Relaxed structures from a DFT study of an N dangling bond (backed by two Al and one Ga) near the interface of Si3N4 on the polar faces of Al0.25Ga0.75N

They can include metastable forms and reference structures, such as a clean host or a free molecule. Learned potentials proposed many of the starting structures, and made any amorphous part.

A reaction's end (Al20Ga55H22N146Si50, net moment 1 μB), relaxed in r2SCAN:
293
Lattice="11.4786 0 0 -0.4415 11.4701 0 -0.3003 -0.2072 23.7841" pbc="T T T"
H 7.336 10.32 0.015
N 10.2 1.194 0.48
N 0.046 6.632 0.54
N 9.179 4.408 0.681
N 6.995 1.983 0.783
N 3.836 2.717 0.835
N 0.754 3.522 0.839
N 6.096 5.029 0.769
N 2.133 8.901 0.849
N 4.309 11.08 0.773
N 3.107 5.807 0.944
N 8.315 7.37 0.925
N 5.252 8.043 0.909
N 10.584 9.683 0.885
N 1.645 0.417 0.955
N 7.488 10.422 1.007
Ga 8.749 2.493 1.241
Ga 10.154 7.863 1.341
Al 9.268 10.968 1.337
Ga 6.547 0.276 1.414
Ga 3.367 0.897 1.441
Al 0.411 1.677 1.356
Ga 5.693 3.189 1.399
Ga 10.957 4.873 1.401
Ga 1.797 7.051 1.375
Al 0.853 10.191 1.44
Ga 2.582 4.099 1.456
Ga 7.842 5.57 1.451
Al 4.769 6.27 1.451
Ga 6.996 8.634 1.542
Ga 3.91 9.332 1.496
N 0.363 1.756 3.273
N 8.796 2.516 3.252
N 10.97 4.847 3.312
N 10.109 7.841 3.302
N 0.876 10.081 3.345
N 9.231 10.942 3.251
N 6.534 0.205 3.365
N 3.499 0.958 3.387
N 5.668 3.323 3.357
N 2.581 4.058 3.404
N 7.83 5.548 3.372
N 4.83 6.33 3.372
N 1.742 7.114 3.373
N 6.955 8.614 3.45
N 3.906 9.321 3.421
Ga 1.693 0.451 3.927
Ga 10.103 1.246 3.949
Ga 7.003 2.013 3.929
Al 3.048 5.83 3.926
Ga 10.556 9.651 3.933
Ga 3.909 2.757 3.989
Ga 0.81 3.519 3.967
Ga 9.208 4.287 3.953
Al 6.093 5.057 3.975
Ga -0.026 6.609 3.995
Ga 8.339 7.343 3.98
Al 5.224 8.079 4.014
Al 2.147 8.856 4.003
Ga 7.46 10.436 3.973
Ga 4.352 11.145 4.034
N 1.7 0.464 5.898
N 10.103 1.23 5.9
N 6.993 1.958 5.901
N 3.901 2.752 5.931
N 0.781 3.546 5.922
N 9.258 4.301 5.902
N 6.112 5.044 5.86
N 3.004 5.845 5.851
N -0.024 6.559 5.946
N 8.341 7.361 5.916
N 5.198 8.13 5.894
N 2.172 8.852 5.904
N 10.543 9.653 5.886
N 7.427 10.457 5.924
N 4.375 11.13 5.986
Al 6.553 0.214 6.533
Ga 8.766 2.501 6.515
Ga 5.675 3.26 6.534
Ga 2.575 4.052 6.525
Al 10.988 4.803 6.525
Ga 7.879 5.558 6.498
Ga 4.78 6.321 6.519
Al 1.727 7.096 6.495
Ga 10.12 7.875 6.534
Ga 6.982 8.644 6.507
Al 3.9 9.367 6.526
Ga 9.217 10.917 6.544
Ga 3.46 0.966 6.566
Ga 0.391 1.74 6.563
Ga 0.838 10.147 6.552
N 6.542 0.217 8.437
N 10.997 4.791 8.42
N 7.832 5.554 8.434
N 1.731 7.096 8.384
N 3.928 9.33 8.415
N 3.428 1.003 8.528
N 0.423 1.702 8.533
N 8.762 2.503 8.457
N 5.636 3.285 8.492
N 2.616 4.007 8.486
N 4.832 6.316 8.477
N 10.112 7.912 8.476
N 6.95 8.627 8.45
N 0.852 10.193 8.525
N 9.217 10.916 8.496
Ga 9.204 4.313 9.03
Ga -0.034 6.603 9.028
Ga 8.32 7.361 9.016
Al 5.227 8.091 9.031
Ga 10.092 1.236 9.112
Ga 6.985 1.999 9.094
Al 3.903 2.758 9.105
Ga 0.847 3.518 9.136
Al 6.112 5.033 9.051
Ga 3.026 5.815 9.092
Ga 2.159 8.858 9.114
Ga 7.433 10.409 9.085
Ga 4.314 11.136 9.067
Al 1.723 0.455 9.172
Ga 10.565 9.694 9.191
N 6.132 5.002 10.944
N 8.347 7.382 10.924
N 5.214 8.088 10.917
N 3.906 2.766 11.004
N 9.198 4.314 10.953
N 2.968 5.843 11.038
N -0.014 6.643 10.951
N 7.434 10.412 11.046
N 4.266 11.05 11.007
N 1.692 0.456 11.098
N 10.072 1.297 11.056
N 7.043 1.982 11.065
N 0.821 3.497 11.135
N 2.183 8.807 11.082
N 10.562 9.756 11.21
Ga 10.97 4.868 11.528
Ga 6.468 0.168 11.59
Al 8.789 2.58 11.58
Ga 5.673 3.231 11.632
Ga 7.864 5.621 11.582
Ga 4.787 6.274 11.555
Ga 10.102 7.902 11.602
Ga 6.987 8.598 11.562
Al 3.931 9.269 11.607
Ga 3.481 0.971 11.713
Al 0.355 1.708 11.657
Al 1.673 7.072 11.677
Ga 2.607 4.059 11.784
Ga 9.134 11.027 11.757
Ga 0.947 10.118 11.869
H 0.23 1.512 13.234
H 3.733 1.13 13.292
N 6.094 0.009 13.421
N 8.942 2.948 13.386
N 6.98 8.285 13.449
N 10.793 5.203 13.454
N 8.074 5.772 13.497
N 5.008 6.112 13.453
N 1.395 7.153 13.548
N 9.993 7.82 13.496
N 4.059 8.695 13.555
N 5.576 3.146 13.726
N 2.952 4.28 13.658
N 9.022 0 13.802
N 1.577 9.834 13.814
H 6.548 3.396 13.944
H -0.016 4.537 13.873
Si 9.147 4.568 13.934
H 4.262 9.63 13.949
Si 8.395 7.417 14.004
Si 5.489 7.621 14.041
Si -0.213 6.843 14.116
Si 4.555 4.659 14.211
H 0.443 2.654 14.295
Si 2.384 8.346 14.314
Si 5.601 1.345 14.443
H 9.322 10.975 14.354
Si 6.957 11.187 14.483
Si 8.837 1.724 14.565
N 0.551 3.392 15.005
N 7.258 1.388 15.143
Si 2.172 3.903 15.12
Si 0.896 10.608 15.106
N 1.525 0.809 15.374
N 10.67 10.651 15.527
N 9.2 4.323 15.603
N 3.369 2.743 15.708
N 8.461 7.856 15.711
N 4.656 0.468 15.768
N 10.093 1.84 15.767
N 5.688 7.656 15.752
N 6.588 10.18 15.786
N 4.708 4.841 15.943
N -0.385 6.793 15.868
Si 10.615 3.461 16.028
N 2.807 8.047 16.004
Si -0.103 0.811 16.132
Si 3.021 1.183 16.142
H 9.041 5.119 16.207
N 1.948 5.258 16.247
Si 7.034 8.591 16.291
Si 9.802 7.585 16.745
Si 4.371 7.931 16.745
N 1.283 10.024 16.747
Si 4.538 3.351 16.837
Si 5.266 10.868 16.773
H 6.424 2.073 16.923
Si 0.498 5.756 17.006
Si 3.442 5.399 17.051
Si -0.368 10.202 17.148
Si 2.509 9.166 17.445
N 4.245 9.579 17.381
N 11.071 4.214 17.469
N 5.698 2.375 17.58
H 6.806 6.046 17.69
N 2.591 1.358 17.79
N 10.293 8.918 17.783
N -0.149 0.319 17.855
N 9.395 6.44 17.945
N 6.848 0.126 18.026
N 4.056 6.704 17.951
N 7.081 8.769 18.005
N 3.493 4.011 18.054
H 2.025 0.626 18.191
N 0.602 6.753 18.444
H 8.759 2.138 18.469
Si 7.923 5.992 18.645
Si 7.368 10.366 18.726
Si 2.667 2.74 18.792
Si 10.061 3.888 18.908
Si 5.913 1.283 19.005
N 9.64 2.207 18.974
N 8.352 4.432 19.198
Si 10.565 6.517 19.227
N 2.123 8.848 19.181
Si 10.362 0.686 19.275
N 8.971 10.674 19.353
Si 10.105 9.3 19.48
Si 6.492 8.133 19.564
Si 4.27 6.279 19.673
N 4.972 -0.056 19.807
N 1.294 3.034 19.822
Si 1.605 7.275 19.794
N 10.924 4.982 19.935
N 3.809 2.313 19.979
N 5.425 4.909 20.019
N 2.561 5.865 20.13
N 7.487 6.867 20.099
N 4.888 7.927 20.123
N 6.397 2.478 20.233
N 9.894 7.78 20.175
N 6.626 9.763 20.162
Si 7.11 4.044 20.296
N 2.144 0.329 20.364
N -0.011 9.9 20.381
Si 1.721 10.073 20.411
Si 1.121 4.658 20.471
Si 3.773 0.754 20.65
Si 4.892 3.378 20.613
Si 4.763 9.739 20.647
Si 1.122 1.599 20.906
N 10.985 0.942 20.986
H -0.394 10.649 20.971
Si 8.687 7.356 21.306
N 0.702 7.377 21.415
H 0.162 8.242 21.377
N 3.129 9.88 21.523
Si 7.219 10.137 21.756
N 8.339 0.304 22.002
N 7.35 4.321 22.035
N 0.768 4.832 22.185
N 9.54 6.036 22.218
N 8.183 8.764 22.155
N 4.072 0.947 22.33
H 7.534 0.883 22.267
N 4.508 3.652 22.271
H 9.569 9.669 22.292
N 5.515 10.15 22.253
Si 9.812 1.229 22.376
N 1.665 2.299 22.394
N 10.107 3.027 22.383
H 5.479 6.144 22.396
Si -0.161 6.25 22.505
Si 8.96 4.397 22.691
Si 5.767 4.752 22.8
Si 4.036 10.83 22.808
Si 3.42 2.417 22.899
Si 0.366 3.35 22.898
H 1.896 8.684 23.611
H 10.26 9.539 23.621
H 7.957 7.291 23.697
H 4.979 7.894 23.672

A reaction's end (Al20Ga55H22N146Si50, net moment 1 μB), relaxed in r2SCAN:
293
Lattice="11.4786 0 0 -0.4415 11.4701 0 -0.3003 -0.2072 23.7841" pbc="T T T"
H 7.277 10.324 0.018
N 10.199 1.199 0.472
N 0.044 6.633 0.532
N 9.176 4.408 0.675
N 6.991 1.982 0.78
N 3.833 2.719 0.832
N 0.75 3.521 0.835
N 6.09 5.029 0.763
N 4.303 11.082 0.775
N 3.101 5.809 0.942
N 8.304 7.371 0.913
N 5.247 8.044 0.907
N 2.127 8.904 0.851
N 1.643 0.419 0.957
N 10.567 9.685 1.043
N 7.464 10.427 1.005
Ga 8.742 2.501 1.239
Ga 10.14 7.845 1.322
Al 9.238 10.982 1.315
Ga 6.533 0.281 1.421
Ga 3.364 0.9 1.441
Al 0.407 1.677 1.356
Ga 5.689 3.192 1.394
Ga 10.953 4.872 1.395
Ga 7.836 5.574 1.439
Al 4.764 6.272 1.446
Ga 1.792 7.054 1.372
Ga 2.579 4.1 1.453
Ga 6.992 8.634 1.54
Ga 3.908 9.332 1.496
Al 0.864 10.198 1.456
N 8.791 2.519 3.249
N 9.218 10.949 3.243
N 0.359 1.758 3.273
N 10.967 4.847 3.307
N 10.103 7.835 3.298
N 6.526 0.209 3.369
N 3.496 0.961 3.387
N 5.664 3.324 3.353
N 2.577 4.059 3.401
N 7.826 5.549 3.363
N 4.826 6.331 3.368
N 1.738 7.115 3.371
N 6.95 8.615 3.449
N 3.903 9.322 3.421
N 0.882 10.087 3.36
Ga 1.691 0.458 3.931
Ga 10.099 1.25 3.945
Ga 6.999 2.016 3.928
Ga 9.203 4.29 3.948
Al 3.044 5.831 3.922
Ga 10.549 9.652 3.917
Ga 3.906 2.759 3.987
Ga 0.806 3.521 3.964
Al 6.089 5.059 3.97
Ga -0.029 6.609 3.992
Ga 8.332 7.343 3.976
Al 5.22 8.079 4.012
Al 2.148 8.854 4.007
Ga 7.451 10.436 3.971
Ga 4.345 11.146 4.035
N 3.001 5.844 5.848
N 1.696 0.466 5.9
N 10.099 1.231 5.896
N 6.989 1.959 5.9
N 3.898 2.753 5.929
N 0.777 3.546 5.919
N 9.254 4.302 5.898
N 6.109 5.044 5.856
N -0.027 6.559 5.942
N 8.337 7.361 5.912
N 5.194 8.13 5.892
N 2.169 8.851 5.905
N 10.537 9.653 5.876
N 7.422 10.457 5.922
N 4.371 11.131 5.986
Al 6.549 0.215 6.532
Ga 8.762 2.501 6.512
Ga 5.671 3.261 6.532
Ga 2.571 4.053 6.523
Al 10.984 4.803 6.521
Ga 7.875 5.558 6.495
Ga 4.776 6.32 6.516
Al 1.724 7.095 6.494
Ga 10.116 7.876 6.528
Ga 6.979 8.644 6.504
Al 3.897 9.366 6.526
Ga 0.832 10.146 6.546
Ga 9.213 10.916 6.539
Ga 3.457 0.967 6.566
Ga 0.386 1.741 6.562
N 6.538 0.216 8.435
N 10.993 4.79 8.417
N 7.828 5.553 8.431
N 1.728 7.095 8.382
N 6.947 8.626 8.447
N 3.925 9.329 8.415
N 3.424 1.002 8.527
N 0.419 1.701 8.531
N 8.758 2.502 8.454
N 5.632 3.284 8.49
N 2.612 4.006 8.484
N 4.829 6.315 8.475
N 10.108 7.911 8.471
N 0.848 10.192 8.521
N 9.214 10.915 8.492
Ga 9.201 4.312 9.027
Al 6.108 5.033 9.049
Ga -0.038 6.603 9.025
Ga 8.317 7.36 9.012
Al 5.224 8.09 9.029
Ga 10.088 1.235 9.109
Ga 6.982 1.999 9.092
Al 3.9 2.757 9.103
Ga 0.843 3.518 9.133
Ga 3.023 5.814 9.09
Ga 2.155 8.858 9.111
Ga 7.43 10.409 9.082
Ga 4.311 11.135 9.066
Al 1.719 0.454 9.169
Ga 10.561 9.693 9.188
N 9.194 4.312 10.95
N 6.129 5.001 10.942
N -0.017 6.642 10.947
N 8.344 7.381 10.921
N 5.211 8.086 10.915
N 3.903 2.765 11.002
N 2.965 5.841 11.036
N 7.431 10.411 11.043
N 4.263 11.049 11.005
N 1.688 0.454 11.095
N 10.069 1.295 11.053
N 7.039 1.98 11.062
N 0.818 3.495 11.132
N 2.18 8.805 11.079
N 10.559 9.755 11.207
Ga 10.966 4.866 11.524
Ga 6.465 0.166 11.588
Al 8.786 2.578 11.576
Ga 5.67 3.23 11.63
Ga 7.861 5.62 11.579
Ga 4.784 6.272 11.554
Ga 10.098 7.901 11.6
Ga 6.983 8.596 11.559
Al 3.928 9.267 11.605
Ga 3.477 0.969 11.71
Al 0.352 1.707 11.654
Al 1.669 7.07 11.673
Ga 2.604 4.058 11.782
Ga 9.131 11.025 11.755
Ga 0.944 10.117 11.866
H 0.226 1.509 13.231
H 3.729 1.127 13.289
N 6.091 0.005 13.418
N 8.939 2.945 13.382
N 10.79 5.2 13.45
N 6.977 8.282 13.446
N 8.071 5.769 13.494
N 5.005 6.11 13.451
N 1.392 7.15 13.545
N 9.989 7.817 13.492
N 4.056 8.693 13.553
N 5.574 3.143 13.724
N 2.95 4.277 13.656
N 9.019 -0.004 13.799
N 1.574 9.83 13.811
H 6.546 3.393 13.941
H -0.019 4.534 13.869
Si 9.144 4.565 13.931
H 4.258 9.627 13.948
Si 8.391 7.414 14.001
Si 5.486 7.619 14.039
Si -0.216 6.84 14.111
Si 4.553 4.657 14.209
H 0.441 2.651 14.29
Si 2.381 8.342 14.312
Si 5.6 1.341 14.441
H 9.319 10.971 14.35
Si 6.954 11.182 14.481
Si 8.835 1.721 14.561
N 0.548 3.388 15.001
N 7.256 1.384 15.14
Si 2.17 3.899 15.117
Si 0.894 10.603 15.103
N 1.524 0.805 15.371
N 10.667 10.649 15.522
N 9.198 4.319 15.6
N 3.367 2.739 15.705
N 8.457 7.851 15.708
N 4.654 0.464 15.765
N 10.091 1.836 15.763
N 5.685 7.654 15.751
N 6.586 10.176 15.785
N 4.706 4.837 15.941
N -0.388 6.789 15.863
Si 10.613 3.457 16.024
N 2.804 8.043 16.002
Si -0.104 0.809 16.126
Si 3.02 1.178 16.139
H 9.038 5.113 16.205
N 1.946 5.254 16.245
Si 7.031 8.587 16.292
Si 9.799 7.578 16.74
Si 4.368 7.927 16.744
N 1.277 10.019 16.746
Si 4.536 3.346 16.835
Si 5.264 10.864 16.772
H 6.421 2.067 16.922
Si 0.495 5.752 17.002
Si 3.44 5.394 17.05
Si -0.374 10.198 17.142
Si 2.506 9.163 17.443
N 4.24 9.576 17.378
N 11.07 4.209 17.465
N 5.694 2.368 17.578
H 6.812 6.036 17.673
N 2.59 1.351 17.787
N 10.284 8.915 17.775
N -0.153 0.316 17.851
N 9.397 6.434 17.941
N 4.053 6.701 17.949
N 6.845 0.122 18.026
N 7.077 8.766 18.005
N 3.49 4.005 18.051
H 2.027 0.617 18.189
N 0.599 6.751 18.438
H 8.738 2.144 18.498
Si 7.923 5.986 18.636
Si 7.36 10.36 18.731
Si 2.666 2.733 18.789
Si 10.057 3.888 18.902
Si 5.911 1.278 19.006
N 9.636 2.207 18.971
N 8.35 4.425 19.19
Si 10.562 6.516 19.227
N 2.12 8.842 19.18
Si 10.352 0.687 19.262
N 8.968 10.673 19.349
Si 10.091 9.293 19.47
Si 6.497 8.122 19.571
Si 4.271 6.276 19.672
N 4.973 -0.062 19.808
N 1.29 3.027 19.818
Si 1.606 7.265 19.784
N 10.925 4.979 19.929
N 3.802 2.306 19.981
N 5.421 4.902 20.015
N 2.561 5.856 20.123
N 7.493 6.853 20.088
N 4.89 7.921 20.125
N 6.395 2.477 20.228
N 9.889 7.78 20.174
N 6.632 9.754 20.169
Si 7.106 4.045 20.29
N 2.139 0.318 20.363
N -0.027 9.908 20.378
Si 1.726 10.061 20.415
Si 1.12 4.653 20.466
Si 3.771 0.745 20.65
Si 4.89 3.371 20.61
Si 4.775 9.735 20.654
H -0.374 10.758 20.849
Si 1.123 1.598 20.903
N 10.984 0.93 20.985
Si 8.678 7.364 21.322
N 0.701 7.367 21.398
H 0.146 8.218 21.356
N 3.13 9.875 21.525
Si 7.244 10.077 21.775
N 8.367 0.265 22.017
N 7.346 4.321 22.03
N 0.771 4.828 22.18
N 9.545 6.025 22.21
N 8.141 8.706 22.183
N 4.066 0.942 22.329
N 4.505 3.648 22.267
N 5.518 10.148 22.259
H 7.564 0.813 22.35
Si 9.806 1.244 22.372
N 1.663 2.294 22.392
N 10.106 3.028 22.374
H 5.469 6.142 22.39
Si -0.165 6.243 22.495
H -0.571 9.716 22.453
Si 8.957 4.401 22.683
Si 5.763 4.752 22.794
Si 4.041 10.827 22.809
Si 3.419 2.414 22.896
Si 0.366 3.348 22.895
H 10.619 9.615 23.167
H 1.887 8.694 23.612
H 7.942 7.338 23.687
H 4.978 7.898 23.67

A reaction's end (Al20Ga55H22N146Si50, net moment 1 μB), relaxed in r2SCAN:
293
Lattice="11.4786 0 0 -0.4415 11.4701 0 -0.3003 -0.2072 23.7841" pbc="T T T"
H 7.239 10.38 0.026
N 0.037 6.622 0.532
N 10.091 1.235 0.728
N 9.164 4.401 0.69
N 6.96 1.98 0.804
N 3.811 2.712 0.819
N 0.749 3.503 0.831
N 6.079 5.021 0.769
N 10.531 9.699 0.849
N 4.285 11.077 0.77
N 3.088 5.799 0.945
N 8.293 7.352 0.921
N 5.219 8.036 0.906
N 2.095 8.902 0.856
N 1.605 0.418 0.983
N 7.452 10.408 1.014
Ga 8.714 2.474 1.309
Ga 10.148 7.841 1.336
Ga 6.514 0.281 1.445
Ga 3.332 0.899 1.44
Al 0.348 1.67 1.389
Ga 5.66 3.182 1.405
Ga 10.945 4.841 1.397
Ga 1.782 7.043 1.379
Al 9.215 11.005 1.403
Ga 2.557 4.088 1.451
Ga 7.826 5.542 1.47
Al 4.749 6.259 1.452
Ga 6.961 8.621 1.538
Ga 3.88 9.331 1.497
Al 0.824 10.196 1.463
N 0.347 1.755 3.312
N 8.75 2.525 3.319
N 10.951 4.837 3.313
N 10.091 7.837 3.287
N 9.202 10.914 3.298
N 6.511 0.2 3.388
N 3.48 0.953 3.388
N 5.639 3.32 3.364
N 2.561 4.053 3.403
N 7.811 5.542 3.385
N 4.812 6.324 3.373
N 1.723 7.108 3.374
N 6.933 8.604 3.445
N 3.884 9.316 3.421
N 0.847 10.072 3.357
Ga 1.672 0.45 3.936
Al 3.03 5.822 3.925
Ga 10.076 1.245 3.958
Ga 6.971 2.014 3.958
Ga 3.884 2.752 3.994
Ga 0.794 3.515 3.979
Ga 9.19 4.285 3.976
Al 6.071 5.051 3.982
Ga -0.044 6.598 3.992
Ga 8.319 7.338 3.979
Al 5.202 8.072 4.014
Al 2.127 8.85 4.007
Ga 10.533 9.639 3.957
Ga 7.431 10.423 3.994
Ga 4.327 11.141 4.042
N 1.687 0.456 5.907
N 10.087 1.224 5.914
N 6.97 1.953 5.924
N 3.884 2.747 5.936
N 0.767 3.544 5.933
N 9.246 4.303 5.922
N 6.097 5.04 5.866
N 2.991 5.84 5.851
N -0.039 6.555 5.943
N 8.328 7.359 5.914
N 5.184 8.126 5.893
N 2.159 8.846 5.906
N 10.53 9.643 5.901
N 7.407 10.449 5.939
N 4.357 11.125 5.992
Al 6.534 0.208 6.544
Ga 8.751 2.497 6.52
Ga 5.656 3.257 6.543
Ga 2.561 4.048 6.53
Al 10.977 4.801 6.533
Ga 7.864 5.557 6.503
Ga 4.765 6.317 6.52
Al 1.714 7.09 6.494
Ga 10.106 7.866 6.54
Ga 6.968 8.637 6.512
Al 3.887 9.361 6.528
Ga 9.202 10.912 6.549
Ga 3.445 0.961 6.572
Ga 0.376 1.735 6.566
Ga 0.827 10.141 6.559
N 6.531 0.211 8.444
N 10.991 4.789 8.426
N 7.822 5.553 8.436
N 1.724 7.091 8.381
N 3.921 9.326 8.416
N 3.42 0.999 8.533
N 0.416 1.698 8.537
N 8.753 2.501 8.461
N 5.626 3.283 8.498
N 2.609 4.004 8.489
N 4.825 6.314 8.477
N 10.104 7.906 8.479
N 6.943 8.62 8.453
N 0.846 10.189 8.53
N 9.209 10.911 8.499
Ga 9.197 4.312 9.028
Ga -0.039 6.6 9.03
Ga 8.313 7.356 9.019
Al 5.221 8.088 9.031
Ga 10.085 1.233 9.11
Ga 6.977 1.995 9.092
Al 3.896 2.754 9.107
Ga 0.841 3.514 9.136
Al 6.105 5.031 9.052
Ga 3.019 5.812 9.089
Ga 2.154 8.852 9.111
Ga 7.426 10.405 9.084
Ga 4.305 11.131 9.07
Al 1.717 0.452 9.175
Ga 10.558 9.69 9.191
N 9.196 4.316 10.949
N 6.132 5 10.943
N 8.347 7.38 10.925
N 5.216 8.087 10.915
N 3.905 2.762 11.004
N 2.97 5.84 11.034
N -0.012 6.641 10.95
N 7.434 10.409 11.043
N 4.263 11.047 11.009
N 1.691 0.455 11.102
N 10.07 1.296 11.053
N 7.04 1.978 11.06
N 0.822 3.495 11.135
N 2.186 8.8 11.075
N 10.563 9.754 11.208
Ga 10.969 4.866 11.523
Ga 4.788 6.274 11.549
Ga 6.469 0.164 11.584
Al 8.786 2.581 11.568
Ga 5.673 3.228 11.625
Ga 7.863 5.62 11.582
Ga 10.104 7.9 11.598
Ga 6.989 8.597 11.56
Al 3.932 9.265 11.605
Ga 3.481 0.968 11.714
Al 0.352 1.708 11.655
Al 1.676 7.067 11.671
Ga 2.61 4.058 11.779
Ga 9.134 11.025 11.752
Ga 0.951 10.112 11.858
H 0.219 1.523 13.232
H 3.752 1.133 13.292
N 6.103 0.004 13.415
N 8.936 2.954 13.371
N 10.799 5.201 13.449
N 5.024 6.116 13.442
N 6.994 8.29 13.448
N 8.081 5.775 13.498
N 1.407 7.144 13.544
N 10.004 7.818 13.491
N 2.973 4.284 13.648
N 4.075 8.689 13.551
N 5.594 3.146 13.714
N 9.03 -0.003 13.785
N 1.613 9.823 13.786
H 6.569 3.393 13.922
H -0.007 4.537 13.864
Si 9.152 4.567 13.929
H 4.272 9.626 13.943
Si 8.407 7.419 14
Si 5.505 7.622 14.035
Si -0.203 6.841 14.107
Si 4.578 4.661 14.195
H 0.47 2.668 14.276
Si 2.402 8.334 14.304
H 9.338 10.974 14.33
Si 5.616 1.345 14.432
Si 8.848 1.724 14.541
Si 6.969 11.184 14.474
N 0.579 3.395 14.997
N 7.273 1.386 15.131
Si 2.2 3.908 15.111
Si 0.935 10.604 15.069
N 1.563 0.808 15.323
N 10.704 10.643 15.457
N 9.213 4.317 15.598
N 10.121 1.843 15.715
N 3.403 2.752 15.694
N 5.702 7.661 15.748
N 8.476 7.86 15.708
N 4.676 0.471 15.759
N 6.605 10.184 15.785
N 4.744 4.851 15.924
N -0.366 6.796 15.86
Si 10.636 3.461 16.011
N 2.822 8.044 15.999
Si -0.073 0.809 16.056
Si 3.044 1.189 16.116
H 9.065 5.119 16.196
N 1.981 5.26 16.241
Si 7.047 8.595 16.284
Si 9.822 7.59 16.735
Si 4.385 7.94 16.74
N 1.3 10.027 16.717
Si 4.582 3.359 16.815
Si 5.281 10.873 16.77
H 6.461 2.065 16.91
Si 3.48 5.406 17.036
Si 0.527 5.759 16.99
Si -0.358 10.207 17.09
N -0.386 4.232 17.446
Si 2.517 9.174 17.435
N 4.253 9.585 17.374
N 5.738 2.382 17.563
H 6.813 6.065 17.694
N -0.134 0.327 17.764
N 2.599 1.372 17.755
N 10.319 8.929 17.763
N 9.409 6.45 17.938
N 4.083 6.711 17.946
N 6.853 0.127 18.026
N 3.549 4.022 18.037
N 7.09 8.776 18
H 2.031 0.644 18.163
H 8.746 2.187 18.299
N 0.628 6.756 18.43
Si 7.938 6.003 18.638
Si 7.394 10.377 18.716
N 9.614 2.232 18.826
Si 2.725 2.748 18.757
Si 10.068 3.901 18.871
Si 5.915 1.296 19.004
Si 10.375 0.74 19.156
N 8.37 4.456 19.206
Si 10.595 6.514 19.209
N 2.121 8.86 19.179
N 9 10.701 19.304
Si 10.134 9.329 19.462
Si 6.507 8.147 19.551
Si 4.29 6.28 19.667
N 5.007 -0.085 19.812
N 1.383 3.072 19.79
Si 1.625 7.279 19.784
N 3.898 2.276 19.906
N 10.947 4.977 19.916
N 5.447 4.912 20.02
N 2.587 5.879 20.127
N 7.502 6.884 20.099
N 4.909 7.938 20.119
N 6.434 2.479 20.233
N 9.92 7.793 20.151
N 6.69 9.755 20.175
N 2.179 0.327 20.321
Si 7.135 4.043 20.299
N -0.025 9.914 20.447
Si 1.722 10.078 20.419
Si 1.155 4.662 20.463
Si 3.801 0.738 20.631
Si 4.921 3.372 20.604
Si 4.769 9.733 20.651
N 11.025 1.02 20.76
Si 1.146 1.618 20.82
H -0.367 10.797 20.862
Si 8.732 7.3 21.259
N 0.712 7.366 21.407
H 0.176 8.234 21.375
N 3.138 9.872 21.53
Si 7.217 10.202 21.752
N 7.353 4.326 22.039
N 8.429 0.267 22.064
N 8.196 8.757 22.136
N 0.779 4.811 22.177
N 9.549 6.028 22.208
N 4.079 0.947 22.312
N 1.674 2.286 22.344
N 4.502 3.645 22.252
N 5.529 10.165 22.252
H 7.673 0.87 22.414
Si 9.997 1.149 22.404
N 10.121 3.005 22.391
H 5.476 6.137 22.399
Si -0.141 6.227 22.497
Si 8.963 4.353 22.702
Si 5.762 4.742 22.799
Si 4.034 10.836 22.808
Si 3.405 2.409 22.88
Si 0.362 3.31 22.883
H 8.712 8.87 23
H 1.862 8.689 23.618
H 10.367 9.603 23.623
H 7.899 7.138 23.693
H 4.938 7.878 23.669
